Relaxed surfaces of Cd2InS2As (Cmc21)

Miller indices refer to the conventional cell with roughly a = 12.7 Å, b = 7.3 Å, c = 6.9 Å. A slab's termination, or an adsorbate's site, needn't be the most stable one. Unless it was free, the lattice is the bulk crystal's, which may come from another functional.

A (100) slab (4 As, 8 Cd, 4 In and 8 S atoms), relaxed in r2SCAN:
24
Lattice="6.8973 0 0 0 7.2832 0 0 0 24.9474" pbc="T T F"
S 6.08 2.361 7.122
S 2.632 4.922 7.122
Cd 3.685 2.728 7.672
Cd 0.236 4.555 7.672
In 6.791 1.212 9.227
In 3.342 6.071 9.227
As 2.483 1.219 9.358
As 5.931 6.064 9.358
S 6.01 2.43 11.354
S 2.561 4.853 11.354
Cd 3.416 2.403 11.489
Cd 6.865 4.88 11.489
Cd 6.865 1.238 13.459
Cd 3.416 6.045 13.459
S 2.561 1.212 13.593
S 6.01 6.071 13.593
As 5.931 2.422 15.589
As 2.483 4.861 15.589
In 3.342 2.43 15.72
In 6.791 4.853 15.72
Cd 0.236 0.914 17.275
Cd 3.685 6.369 17.275
S 2.632 1.28 17.825
S 6.08 6.003 17.825

A (110) slab (4 As, 8 Cd, 4 In and 8 S atoms), relaxed in r2SCAN with the first 8 atoms held:
24
Lattice="6.8973 0 0 0 7.2973 0 0 0 24.9552" pbc="T T F"
Cd 0.028 0.613 11.41
S 2.616 0.647 11.417
In 3.396 3.073 11.391
As 5.987 3.036 11.454
Cd 0.028 4.291 13.528
S 2.616 4.267 13.501
Cd 3.477 6.698 13.515
S 6.065 6.722 13.541
S 2.703 0.486 7.065
S 6.113 3.09 7.182
Cd 0.394 0.968 7.711
Cd 3.701 2.661 7.664
Cd 3.458 6.738 9.248
In 6.834 4.229 9.305
As 2.539 4.301 9.277
S 6.073 6.673 9.286
As 2.507 0.658 15.577
S 6.068 3.044 15.624
In 6.801 0.584 15.738
Cd 3.472 3.067 15.661
Cd 0.222 4.675 17.286
In 3.672 6.409 17.256
S 2.643 4.239 17.764
As 6.052 6.893 18.038

A (310) slab (6 As, 12 Cd, 6 In and 12 S atoms), relaxed in r2SCAN:
36
Lattice="6.8973 0 0 0 12.623 0 0 0 22.9392" pbc="T T F"
As 2.61 7.385 6.775
S 2.654 3.171 7.113
S 2.658 11.579 7.053
In 0.274 7.345 7.729
Cd 0.302 3.178 7.792
Cd 0.392 11.556 7.903
In 3.27 5.33 8.238
Cd 3.339 9.435 8.237
Cd 3.374 1.026 8.298
S 6.01 1.037 8.512
As 5.881 5.265 8.494
S 6.004 9.453 8.478
S 2.525 5.293 10.736
As 2.455 1.106 10.769
S 2.534 9.487 10.777
In 6.762 1.053 10.993
Cd 6.821 5.282 10.952
Cd 6.836 9.453 10.974
In 3.313 11.602 11.946
Cd 3.388 3.203 11.965
Cd 3.373 7.373 11.987
S 5.983 3.168 12.163
S 5.974 7.362 12.203
As 5.903 11.549 12.17
As 2.432 7.39 14.445
S 2.562 11.618 14.427
S 2.555 3.202 14.461
Cd 6.822 11.63 14.641
Cd 6.788 3.22 14.702
In 6.718 7.326 14.701
Cd 3.841 1.1 15.036
Cd 3.751 9.478 15.147
In 3.723 5.31 15.21
S 6.103 9.484 15.826
S 6.107 1.076 15.886
As 6.059 5.27 16.164

A (010) slab (6 As, 12 Cd, 6 In and 12 S atoms), relaxed in r2SCAN:
36
Lattice="6.8973 0 0 0 12.6475 0 0 0 22.9395" pbc="T T F"
As 6.093 0 6.728
S 6.097 4.242 7.131
S 6.097 8.405 7.131
In 3.842 0 7.811
Cd 3.741 4.193 7.797
Cd 3.741 8.454 7.797
Cd 6.791 2.021 8.23
Cd 6.791 10.626 8.23
As 2.439 6.324 8.433
In 6.719 6.324 8.376
S 2.557 2.047 8.477
S 2.557 10.6 8.477
S 5.981 2.071 10.771
As 5.898 6.324 10.849
S 5.981 10.577 10.771
In 3.296 6.324 10.905
Cd 3.386 2.144 10.987
Cd 3.386 10.504 10.987
In 6.745 0 12.035
Cd 6.835 4.18 11.953
Cd 6.835 8.467 11.953
As 2.45 0 12.091
S 2.533 4.253 12.168
S 2.533 8.395 12.168
As 5.888 0 14.506
S 6.005 4.276 14.463
S 6.005 8.371 14.463
In 3.27 0 14.564
Cd 3.342 4.303 14.709
Cd 3.342 8.345 14.709
Cd 0.292 2.13 15.143
In 0.393 6.324 15.129
Cd 0.292 10.517 15.143
S 2.649 2.082 15.808
S 2.649 10.566 15.808
As 2.644 6.324 16.212
